Relaxed structures from a DFT study of one K atom on free-standing monolayer 1H-WS2 with one W vacancy

They can include metastable forms and reference structures, such as a clean host or a free molecule. Learned potentials proposed many of the starting structures, and made any amorphous part.

A slab (KS54W26, net moment 1 μB), relaxed in r2SCAN+rVV10:
81
Lattice="14.2655 8.2362 0 -14.2655 8.2362 0 0 0 17" pbc="T T F"
S -3.138 1.811 5.728
S -7.887 4.552 5.691
S -4.734 4.566 5.703
S -1.585 4.599 5.725
S 1.584 4.614 5.717
S 4.735 4.562 5.701
S 7.898 4.56 5.696
S -9.452 7.29 5.691
S -6.32 7.307 5.695
S -3.162 7.336 5.7
S 0 7.345 5.705
S 3.168 7.334 5.702
S 6.331 7.304 5.698
S 9.484 7.304 5.707
S -11.153 10.029 5.729
S -7.949 10.059 5.697
S -4.773 10.06 5.696
S -1.584 10.087 5.697
S 1.583 10.083 5.697
S 4.78 10.051 5.696
S 7.948 10.053 5.702
S -3.217 12.783 5.694
S 3.233 12.765 5.687
S 0.003 12.873 5.713
S -1.643 15.515 5.71
S 1.711 15.474 5.663
S 0.004 1.824 5.797
W 1.677 13.734 7.237
W -4.737 2.736 7.273
W 4.727 2.73 7.264
W -1.57 2.763 7.293
W 1.519 2.784 7.276
W -6.32 5.477 7.263
W -3.177 5.517 7.271
W 0.001 5.53 7.277
W 3.18 5.511 7.271
W 6.322 5.474 7.265
W -11.06 8.152 7.256
W -7.899 8.226 7.258
W -4.753 8.237 7.263
W 4.761 8.231 7.265
W 7.908 8.222 7.265
W 11.081 8.202 7.277
W -1.583 8.261 7.267
W 1.586 8.259 7.267
W -6.363 10.97 7.261
W -3.187 10.968 7.261
W -0.001 11.014 7.256
W 3.194 10.959 7.259
W 6.364 10.967 7.262
W -4.787 13.704 7.263
W 4.802 13.698 7.255
W -1.667 13.764 7.252
S -4.745 4.572 8.834
S -1.6 4.623 8.833
S 1.598 4.627 8.834
S 4.744 4.559 8.832
S -9.454 7.288 8.819
S -6.325 7.31 8.827
S -3.168 7.347 8.833
S 3.172 7.343 8.832
S 6.331 7.304 8.831
S 9.474 7.296 8.827
S 0.001 7.359 8.836
S -11.141 10.02 8.801
S 11.108 10.046 8.835
S -7.946 10.055 8.824
S -4.773 10.062 8.826
S -1.581 10.096 8.826
S 1.581 10.094 8.824
S 4.776 10.056 8.828
S 7.938 10.052 8.831
S -6.365 12.793 8.829
S -3.209 12.787 8.825
S 3.221 12.78 8.816
S 6.37 12.792 8.829
S 0.01 12.884 8.781
S -1.648 15.513 8.823
S 1.684 15.498 8.805
S -0.002 1.874 8.858
K -0.004 3.598 11.337

A slab (KS54W26, net moment 1 μB), relaxed in r2SCAN+rVV10:
81
Lattice="14.2655 8.2362 0 -14.2655 8.2362 0 0 0 17" pbc="T T F"
S -12.563 7.252 5.748
S -9.448 7.294 5.749
S 3.226 12.769 5.748
S -3.143 1.814 5.801
S 3.111 1.8 5.787
S -7.89 4.555 5.752
S -4.737 4.565 5.766
S -1.589 4.602 5.781
S 1.579 4.622 5.769
S 4.732 4.564 5.76
S 7.898 4.565 5.761
S -6.32 7.31 5.755
S -3.164 7.338 5.759
S -0.005 7.348 5.761
S 3.162 7.337 5.759
S 6.327 7.306 5.76
S 9.483 7.31 5.78
S 12.652 7.305 5.842
S -7.949 10.064 5.758
S -4.774 10.064 5.758
S -1.587 10.091 5.758
S 1.575 10.087 5.757
S 4.775 10.053 5.755
S 7.943 10.055 5.767
S -3.217 12.792 5.766
S -0.004 12.877 5.784
S 0 1.853 5.852
W -4.745 2.739 7.341
W 4.724 2.734 7.324
W 1.517 2.804 7.339
W -9.467 5.465 7.316
W -6.322 5.48 7.324
W -3.174 5.518 7.331
W -0.003 5.532 7.337
W 3.17 5.513 7.328
W 6.316 5.477 7.326
W 9.473 5.471 7.335
W -11.051 8.162 7.308
W -7.899 8.229 7.318
W -4.754 8.238 7.322
W 4.753 8.233 7.323
W 7.899 8.225 7.331
W -1.586 8.263 7.325
W 1.58 8.26 7.324
W -6.364 10.973 7.324
W -3.19 10.969 7.326
W -0.006 11.013 7.322
W 3.188 10.961 7.318
W 6.358 10.97 7.324
W 1.673 13.726 7.305
W -1.672 13.756 7.334
W -1.579 2.781 7.363
W 11.067 8.212 7.361
S -0.003 1.953 8.937
S -7.898 4.559 8.89
S -4.746 4.578 8.896
S -1.596 4.634 8.903
S 1.587 4.636 8.9
S 4.733 4.563 8.891
S 7.891 4.558 8.895
S -12.564 7.254 8.872
S -9.453 7.293 8.878
S -6.325 7.313 8.887
S -3.168 7.347 8.893
S 3.164 7.342 8.889
S 6.319 7.305 8.893
S 9.455 7.3 8.902
S 12.575 7.263 8.93
S -0.003 7.359 8.895
S -11.145 10.024 8.859
S -7.948 10.058 8.885
S -4.777 10.06 8.888
S -1.585 10.092 8.889
S 1.579 10.09 8.884
S 4.769 10.056 8.887
S 7.927 10.056 8.896
S 11.101 10.061 8.908
S -3.221 12.778 8.898
S 3.222 12.775 8.878
S 0.01 12.877 8.854
K 0.037 16.448 11.252

A slab (KS54W26, net moment 1 μB), relaxed in r2SCAN+rVV10:
81
Lattice="14.2655 8.2362 0 -14.2655 8.2362 0 0 0 17" pbc="T T F"
S 0 2.174 6.879
S -7.859 4.539 6.929
S 7.852 4.534 6.928
S -4.72 4.555 6.932
S 4.724 4.565 6.933
S -1.597 4.718 6.922
S 1.604 4.707 6.928
S -12.383 7.15 6.881
S 12.341 7.127 6.865
S -9.388 7.272 6.928
S -6.302 7.292 6.929
S 6.297 7.299 6.93
S 9.364 7.258 6.921
S -3.165 7.364 6.93
S 0.002 7.399 6.928
S 3.164 7.37 6.929
S -7.951 10.045 6.933
S -4.796 10.041 6.93
S 4.795 10.05 6.93
S -1.58 10.104 6.935
S 1.585 10.108 6.933
S 7.959 10.052 6.935
S -3.296 12.718 6.921
S 3.286 12.73 6.923
S 3.13 1.808 6.969
S 11.169 10.013 6.981
S -0.01 12.903 6.984
W -4.715 2.726 8.5
W 4.732 2.732 8.501
W -1.542 2.929 8.499
W 1.586 2.904 8.5
W -9.421 5.441 8.501
W 9.412 5.434 8.501
W -6.293 5.465 8.501
W -3.177 5.547 8.5
W 6.294 5.47 8.501
W 0.001 5.594 8.5
W 3.178 5.555 8.501
W 10.93 8.113 8.499
W -10.958 8.158 8.501
W -7.866 8.212 8.501
W -4.755 8.231 8.501
W 4.751 8.24 8.501
W 7.865 8.217 8.501
K 14.239 8.221 8.498
W -1.586 8.286 8.501
W 1.586 8.291 8.501
W -3.217 10.939 8.501
W 3.215 10.948 8.502
W -6.382 10.952 8.501
W 0.003 11.027 8.501
W 6.382 10.957 8.501
W -1.775 13.646 8.502
W 1.765 13.673 8.502
S 3.13 1.808 10.033
S 11.169 10.013 10.017
S -0.01 12.902 10.02
S -0.001 2.172 10.12
S -7.858 4.539 10.073
S 7.853 4.534 10.074
S -4.72 4.555 10.068
S 4.724 4.565 10.069
S -1.597 4.718 10.078
S 1.603 4.706 10.073
S 12.343 7.127 10.135
S -12.385 7.151 10.121
S -9.389 7.272 10.074
S -6.301 7.292 10.073
S 6.298 7.299 10.072
S 9.366 7.259 10.08
S -3.165 7.364 10.071
S 0.001 7.398 10.073
S 3.164 7.37 10.073
S -7.951 10.045 10.069
S -4.796 10.041 10.071
S 4.795 10.05 10.072
S -1.58 10.104 10.067
S 1.585 10.108 10.069
S 7.96 10.052 10.067
S -3.297 12.717 10.08
S 3.286 12.73 10.08
